Relaxed structures: NaPoSeS

In NaPoSeS, a fraction x of the Na atoms was replaced by Li. Every composition used one cell of 16 atoms with 4 of these sites, and the atoms and the lattice relaxed.

NaPoSeS (F222), relaxed in PBEsol (VASP) (doubtful: the k-mesh, or the interpolation on it, may be too coarse):
{"group": "F222", "cell": {"a": 8.291, "b": 8.305, "c": 11.612}, "sites": [["Na", "4b", 0, 0, 0.5], ["Na", "4d", 0.25, 0.25, 0.75], ["Po", "4a", 0, 0, 0], ["Po", "4c", 0.25, 0.25, 0.25], ["S", "8g", 0, 0, 0.2361], ["Se", "8h", 0.25, 0.25, 0.0069]]}

NaLiPo2Se2S2 (F222), relaxed in PBEsol (VASP) (doubtful: the k-mesh, or the interpolation on it, may be too coarse):
{"group": "F222", "cell": {"a": 8.196, "b": 8.221, "c": 11.461}, "sites": [["Li", "4b", 0, 0, 0.5], ["Na", "4d", 0.25, 0.25, 0.75], ["Po", "4a", 0, 0, 0], ["Po", "4c", 0.25, 0.25, 0.25], ["S", "8g", 0, 0, 0.2405], ["Se", "8h", 0.25, 0.25, 0.0047]]}

NaLiPo2Se2S2 (F222), relaxed in r2SCAN (VASP) (doubtful: the k-mesh, or the interpolation on it, may be too coarse):
{"group": "F222", "cell": {"a": 8.266, "b": 8.293, "c": 11.51}, "sites": [["Li", "4b", 0, 0, 0.5], ["Na", "4d", 0.25, 0.25, 0.75], ["Po", "4a", 0, 0, 0], ["Po", "4c", 0.25, 0.25, 0.25], ["S", "8g", 0, 0, 0.2406], ["Se", "8h", 0.25, 0.25, 0.0044]]}

LiPoSeS (F222), relaxed in PBEsol (VASP) (doubtful: the k-mesh, or the interpolation on it, may be too coarse):
{"group": "F222", "cell": {"a": 8.133, "b": 8.164, "c": 11.092}, "sites": [["Li", "4b", 0, 0, 0.5], ["Li", "4d", 0.25, 0.25, 0.75], ["Po", "4a", 0, 0, 0], ["Po", "4c", 0.25, 0.25, 0.25], ["S", "8g", 0, 0, 0.2469], ["Se", "8h", 0.25, 0.25, 0.5045]]}

LiPoSeS (F222), relaxed in r2SCAN (VASP) (doubtful: the k-mesh, or the interpolation on it, may be too coarse):
{"group": "F222", "cell": {"a": 8.211, "b": 8.234, "c": 11.176}, "sites": [["Li", "4b", 0, 0, 0.5], ["Li", "4d", 0.25, 0.25, 0.75], ["Po", "4a", 0, 0, 0], ["Po", "4c", 0.25, 0.25, 0.25], ["S", "8g", 0, 0, 0.2461], ["Se", "8h", 0.25, 0.25, 0.5039]]}
